Relaxed structures from a DFT study of these cases:
- the reaction Hf* + F* + Hdmae(g) → Hf(dmae)* + HF(g) (dmae = 2-dimethylaminoethoxide) at a top Hf atom (originally bonded to already come out onto the surface, 6.3 Å from its site, and has 6 F) on fluorinated monoclinic HfO2(-111), with 18.3 F per nm²
- the reaction Hf(dmae)* + 3 F* → Hf vacancy + HfF3(dmae)(g) (dmae = 2-dimethylaminoethoxide) at a top Hf atom (originally bonded to already come out onto the surface, 6.3 Å from its site, and has 6 F) on fluorinated monoclinic HfO2(-111), with 18.3 F per nm²
- the reaction Hf* + 4 F* → Hf vacancy + HfF4(g) at a top Hf atom (originally bonded to already come out onto the surface, 6.3 Å from its site, and has 6 F) on fluorinated monoclinic HfO2(-111), with 18.3 F per nm²
- the reaction Hf* + 4 F* + Hdmae(g) → Hf vacancy + HfF3(dmae)(g) + HF(g) (dmae = 2-dimethylaminoethoxide) at a top Hf atom (originally bonded to already come out onto the surface, 6.3 Å from its site, and has 6 F) on fluorinated monoclinic HfO2(-111), with 18.3 F per nm²
- a top Hf atom (originally bonded to already come out onto the surface, 6.3 Å from its site, and has 6 F) carrying 1 dmae (the surface has 1 F fewer; dmae = 2-dimethylaminoethoxide) on fluorinated monoclinic HfO2(-111), with 18.3 F per nm²

They can include metastable forms and reference structures, such as a clean host or a free molecule. Learned potentials proposed many of the starting structures, and made any amorphous part.

A slab (C4F47H10Hf36NO49), relaxed in r2SCAN+rVV10 with the first 48 atoms held:
147
Lattice="11.8704 0 0 -4.9449 11.0328 0 0 0 30" pbc="T T F"
F 9.338 1.95 6.002
F 3.736 5.632 6
F -1.868 9.308 6
F 6.496 1.331 6.55
F 0.893 5.012 6.549
F 7.156 8.689 6.55
F 2.478 2.904 6.79
F 8.741 6.584 6.793
F 3.136 10.257 6.793
F -0.059 2.375 6.91
F 6.208 6.051 6.912
F 0.603 9.726 6.913
F 7.902 3.656 7.112
F 2.297 7.333 7.113
F -3.308 11.009 7.113
F 10.588 0.273 7.436
F 4.982 3.952 7.436
F -0.624 7.63 7.437
O 4.238 0.622 7.831
Hf 9.644 2.478 7.787
O -1.368 4.301 7.831
Hf 4.039 6.155 7.787
O 4.898 7.978 7.832
Hf -1.566 9.832 7.787
Hf 6.326 0.195 8.047
Hf 0.721 3.875 8.045
Hf 6.986 7.552 8.046
Hf 3.796 2.488 8.232
Hf -1.809 6.166 8.234
Hf 4.457 9.844 8.233
F 8.348 0.873 8.5
F 2.743 4.551 8.499
F -2.862 8.229 8.502
Hf 0.484 0.349 8.714
Hf 6.749 4.027 8.713
Hf 1.143 7.705 8.713
F 1.806 2.053 8.871
O 5.873 2.157 8.941
F 8.072 5.729 8.873
O 0.267 5.835 8.941
F 2.467 9.407 8.875
O 6.533 9.512 8.942
O -0.677 2.062 9.205
O 5.588 5.74 9.205
O -0.017 9.419 9.206
O 8.494 3.226 9.455
O 2.889 6.904 9.455
O -2.716 10.583 9.456
O 3.787 2.895 10.178
O -1.814 6.576 10.175
O 4.48 10.278 10.174
O 6.598 0.195 10.466
O 0.966 3.81 10.467
O 7.286 7.561 10.509
O 0.226 0.261 10.81
O 6.486 3.933 10.807
O 0.853 7.637 10.807
Hf 5.499 1.967 11.048
Hf -0.099 5.641 11.084
Hf 6.161 9.317 11.098
Hf -0.298 2.291 11.247
O 4.89 7.765 11.237
O 4.2 0.431 11.279
O -1.389 4.07 11.335
Hf 5.965 5.983 11.3
Hf 0.367 9.669 11.316
Hf 8.529 3.493 11.53
O 4.039 5.348 11.512
Hf 2.913 7.131 11.509
Hf -2.668 10.836 11.513
O 9.628 1.687 11.576
O -1.584 9.042 11.569
Hf 8.356 0.1 11.723
Hf 2.723 3.833 11.758
Hf -2.857 7.458 11.753
O 7.996 5.537 12.044
O 2.415 9.221 11.985
O 1.742 1.835 12.104
O 1.656 5.589 12.115
O 7.209 1.887 12.299
O -3.969 9.287 12.367
O 4.521 2.918 12.619
O -1.182 6.5 12.635
O 5.134 10.216 12.641
F -0.268 2.451 13.351
O 5.876 6.114 13.397
O 0.447 10.025 13.372
O 3.426 7.475 13.531
O 8.678 3.631 13.633
O -2.277 10.975 13.652
O 2.43 3.655 13.884
O -3.238 7.301 13.888
O 3.102 11.018 13.903
F 0.795 7.49 14.006
Hf 2.157 9.057 14.074
Hf 1.458 1.66 14.193
Hf 7.666 5.365 14.156
F 0.098 4.98 14.27
O 0.208 0.058 14.452
Hf 7.708 2.043 14.473
Hf 4.525 3.256 14.522
F 6.134 8.637 14.454
F 5.601 1.32 14.581
Hf -1.116 6.764 14.598
Hf -3.51 9.316 14.564
Hf 5.168 10.611 14.62
O 6.449 3.705 14.704
F 9.748 1.542 14.904
Hf 4.727 6.892 15.002
O -1.484 8.711 15.003
Hf -0.663 10.587 15.131
F 3.328 1.781 15.335
O 3.977 5.03 15.286
F 3.83 9.126 15.347
F 9.394 5.481 15.435
Hf 1.785 5.029 15.499
F 0.939 2.903 15.703
F 6.647 6.15 15.738
F 1.108 9.541 15.741
F 2.596 6.927 15.81
F -2.648 10.648 15.99
F 0.151 6.287 16.197
F 7.603 1.764 16.349
F 7.725 8.644 16.336
F 5.628 10.306 16.565
F 5.107 7.658 16.841
F 4.678 0.236 16.86
H 10.682 2.518 17.276
F 2.064 4.51 17.272
H 0.627 1.111 17.531
Hf 6.376 8.93 18.121
C -1.228 3.058 18.242
H -0.452 3.828 18.233
H 9.667 3.549 18.297
C 0.872 0.752 18.54
H 9.68 0.582 18.566
H 1.964 0.745 18.63
O -4.536 10.461 18.677
F 7.356 7.46 18.817
F 4.847 8.991 19.239
N 10.808 2.203 19.394
C 9.763 1.204 19.473
C 0.29 1.709 19.583
H 8.799 1.7 19.609
H 0.953 2.581 19.618
H 9.938 0.542 20.32
H 0.344 1.219 20.56

A slab (C4F47H10Hf36NO49), relaxed in r2SCAN+rVV10 with the first 48 atoms held:
147
Lattice="11.8704 0 0 -4.9449 11.0328 0 0 0 30" pbc="T T F"
F 9.338 1.95 6.002
F 3.736 5.632 6
F -1.868 9.308 6
F 6.496 1.331 6.55
F 0.893 5.012 6.549
F 7.156 8.689 6.55
F 2.478 2.904 6.79
F 8.741 6.584 6.793
F 3.136 10.257 6.793
F -0.059 2.375 6.91
F 6.208 6.051 6.912
F 0.603 9.726 6.913
F 7.902 3.656 7.112
F 2.297 7.333 7.113
F -3.308 11.009 7.113
F 10.588 0.273 7.436
F 4.982 3.952 7.436
F -0.624 7.63 7.437
O 4.238 0.622 7.831
Hf 9.644 2.478 7.787
O -1.368 4.301 7.831
Hf 4.039 6.155 7.787
O 4.898 7.978 7.832
Hf -1.566 9.832 7.787
Hf 6.326 0.195 8.047
Hf 0.721 3.875 8.045
Hf 6.986 7.552 8.046
Hf 3.796 2.488 8.232
Hf -1.809 6.166 8.234
Hf 4.457 9.844 8.233
F 8.348 0.873 8.5
F 2.743 4.551 8.499
F -2.862 8.229 8.502
Hf 0.484 0.349 8.714
Hf 6.749 4.027 8.713
Hf 1.143 7.705 8.713
F 1.806 2.053 8.871
O 5.873 2.157 8.941
F 8.072 5.729 8.873
O 0.267 5.835 8.941
F 2.467 9.407 8.875
O 6.533 9.512 8.942
O -0.677 2.062 9.205
O 5.588 5.74 9.205
O -0.017 9.419 9.206
O 8.494 3.226 9.455
O 2.889 6.904 9.455
O -2.716 10.583 9.456
O 3.789 2.895 10.184
O -1.811 6.576 10.17
O 4.479 10.278 10.178
O 6.598 0.2 10.472
O 0.973 3.811 10.471
O 7.282 7.563 10.502
O 0.224 0.26 10.809
O 6.485 3.931 10.808
O 0.856 7.636 10.808
Hf 5.496 1.971 11.061
Hf -0.093 5.64 11.081
Hf 6.156 9.32 11.102
Hf -0.294 2.292 11.246
O 4.887 7.766 11.234
O 4.199 0.433 11.279
O -1.385 4.07 11.33
Hf 5.963 5.984 11.293
Hf 0.368 9.673 11.318
Hf 8.533 3.491 11.524
O 4.038 5.347 11.513
Hf 2.912 7.132 11.51
Hf -2.669 10.838 11.511
O 9.629 1.686 11.572
O -1.582 9.044 11.566
Hf 8.358 0.101 11.73
Hf -2.857 7.462 11.737
Hf 2.73 3.828 11.771
O 7.999 5.535 12.03
O 2.412 9.225 11.988
O 1.74 1.833 12.101
O 1.658 5.588 12.128
O 7.213 1.89 12.304
O -3.971 9.286 12.36
O -1.182 6.503 12.617
O 4.519 2.908 12.652
O 5.134 10.217 12.658
F -0.279 2.436 13.346
O 5.876 6.116 13.379
O 0.448 10.039 13.375
O 3.428 7.492 13.53
O 8.695 3.63 13.628
O -2.282 10.965 13.646
O 2.414 3.638 13.892
O -3.231 7.304 13.868
O 3.107 11.026 13.911
F 0.791 7.494 13.988
Hf 7.667 5.369 14.132
Hf 2.155 9.067 14.079
Hf 1.452 1.653 14.193
F 0.068 4.973 14.25
O 0.208 0.045 14.447
Hf 7.723 2.053 14.468
F 6.138 8.634 14.462
F 5.625 1.324 14.62
Hf 4.532 3.256 14.569
Hf -1.128 6.778 14.576
Hf -3.508 9.316 14.55
Hf 5.177 10.6 14.646
O 6.459 3.717 14.684
F 9.758 1.53 14.936
Hf 4.722 6.882 14.987
O -1.482 8.717 14.992
Hf -0.669 10.595 15.134
O 3.943 5.045 15.245
F 3.324 1.75 15.318
F 9.386 5.49 15.424
F 3.82 9.144 15.365
Hf 1.755 5.042 15.45
F 0.905 2.875 15.696
F 6.661 6.197 15.695
F 1.099 9.538 15.745
F 2.568 6.931 15.795
F -2.658 10.637 15.987
F 0.123 6.302 16.172
F 7.78 8.56 16.318
F 7.64 1.825 16.361
F 5.714 10.243 16.59
F 5.05 7.649 16.821
F 4.677 0.235 16.869
H 5.812 2.887 17.19
F 1.959 4.525 17.234
H 4.093 3.458 17.315
H 8.091 5.734 17.574
C 5.068 3.387 17.82
Hf 6.441 8.76 18.084
N 5.516 4.72 18.18
H 3.601 5.574 18.379
C 7.723 5.844 18.599
H 4.89 2.719 18.679
H 7.331 3.773 18.654
O 7.134 7.113 18.725
F -4.193 10.065 18.697
C 6.785 4.684 18.916
C 4.492 5.397 18.976
F 4.972 9.092 19.239
H 8.584 5.784 19.274
H 4.87 6.353 19.329
H 4.203 4.798 19.856
H 6.595 4.64 20

A molecule (C4F3H10HfNO), relaxed in r2SCAN+rVV10:
20
C4F3H10HfNO
Hf 1.64 -0.983 -0.894
F 1.999 0.657 -1.822
F 0.361 -2.125 -1.743
F 3.287 -1.922 -1.134
O 1.563 -0.997 1.057
C 0.484 -0.61 1.867
C -0.753 -0.445 0.993
N -0.374 0.262 -0.247
C -0.033 1.667 0.036
C -1.468 0.215 -1.226
H 0.292 -1.369 2.633
H 0.727 0.322 2.391
H -1.121 -1.431 0.697
H -1.562 0.081 1.52
H 0.828 1.721 0.7
H 0.228 2.162 -0.896
H -0.88 2.182 0.505
H -1.722 -0.821 -1.437
H -2.354 0.743 -0.851
H -1.14 0.691 -2.15
